Relaxed structures: Pnma BaCO3(001) on Pn-3m Cu2O(111)

2 cells of BaCO3(001) on 2 of Cu2O(111), with [100] along [10-1]; the film is strained by −2.4% and −4.4% in the plane and +3.1% along its normal. The learned potential PET-MAD placed the film on the substrate, for up to three pairs of terminations. DFT then relaxed up to 6 Å on each side of the interface, with the rest of the substrate held and the rest of the film rigid, and the same atoms of each slab alone.

The strained slab of Pnma BaCO3(001) alone (20 Ba, 20 C and 60 O atoms), relaxed in r2SCAN+rVV10:
100
Lattice="5.996 0 0 0 10.3853 0 0 0 34.56" pbc="T T F"
O 0.207 1.663 6.736
Ba 1.079 4.256 6.713
O 0.207 6.855 6.736
Ba 1.079 9.449 6.713
O 3.065 0.541 7.476
O 3.071 2.786 7.484
O 3.065 5.734 7.476
O 3.071 7.978 7.484
C 0.11 1.659 8.011
C 0.11 6.852 8.011
C 3.073 1.661 8.098
C 3.073 6.854 8.098
O 0.089 0.543 8.667
O 0.092 2.772 8.673
O 0.089 5.736 8.667
O 0.092 7.965 8.673
O 3.104 1.657 9.404
O 3.104 6.85 9.404
Ba 4.018 4.258 9.636
Ba 4.018 9.451 9.636
Ba 0.993 1.653 11.12
Ba 0.994 6.846 11.12
O 1.9 4.228 11.34
O 1.9 9.421 11.34
O 5.1 0.125 12.086
O 4.728 3.13 12.074
O 5.1 5.318 12.086
O 4.728 8.323 12.074
C 1.924 4.223 12.631
C 1.924 9.415 12.631
C 4.921 4.222 12.73
C 4.921 9.415 12.73
O 2.099 0.125 13.277
O 1.734 3.129 13.288
O 2.099 5.318 13.277
O 1.734 8.322 13.288
O 4.897 4.224 14.028
O 4.897 9.417 14.028
Ba 3.966 1.644 14.237
Ba 3.966 6.837 14.237
Ba 1.001 4.218 15.724
Ba 1.001 9.411 15.724
O 0.071 1.642 15.934
O 0.071 6.835 15.934
O 2.863 0.549 16.687
O 3.241 2.735 16.67
O 2.863 5.742 16.687
O 3.241 7.927 16.67
C 0.045 1.643 17.231
C 0.045 6.836 17.231
C 3.042 1.645 17.328
C 3.042 6.838 17.328
O 5.869 0.545 17.872
O 0.237 2.735 17.889
O 5.869 5.738 17.872
O 0.237 7.927 17.889
O 3.069 1.644 18.625
O 3.069 6.837 18.625
Ba 4 4.221 18.836
Ba 4 9.414 18.836
Ba 0.97 1.647 20.323
Ba 0.97 6.84 20.323
O 1.899 4.225 20.53
O 1.899 9.417 20.53
O 5.1 0.125 21.284
O 4.728 3.13 21.272
O 5.1 5.318 21.284
O 4.728 8.323 21.272
C 1.924 4.223 21.828
C 1.924 9.415 21.828
C 4.921 4.222 21.928
C 4.921 9.415 21.928
O 2.099 0.125 22.474
O 1.734 3.129 22.485
O 2.099 5.318 22.474
O 1.734 8.322 22.485
O 4.895 4.226 23.218
O 4.895 9.419 23.218
Ba 3.985 1.654 23.443
Ba 3.985 6.846 23.443
Ba 1.021 4.254 24.916
Ba 1.021 9.447 24.916
O 0.113 1.656 25.15
O 0.113 6.849 25.15
O 3.073 0.543 25.901
O 3.082 2.767 25.895
O 3.073 5.736 25.901
O 3.082 7.959 25.895
C 0.075 1.659 26.455
C 0.075 6.852 26.455
C 3.102 1.656 26.558
C 3.102 6.849 26.558
O 0.062 0.541 27.077
O 0.074 2.783 27.069
O 0.062 5.734 27.077
O 0.074 7.976 27.069
O 3.217 1.659 27.83
Ba 4.083 4.253 27.846
O 3.217 6.851 27.83
Ba 4.083 9.445 27.846
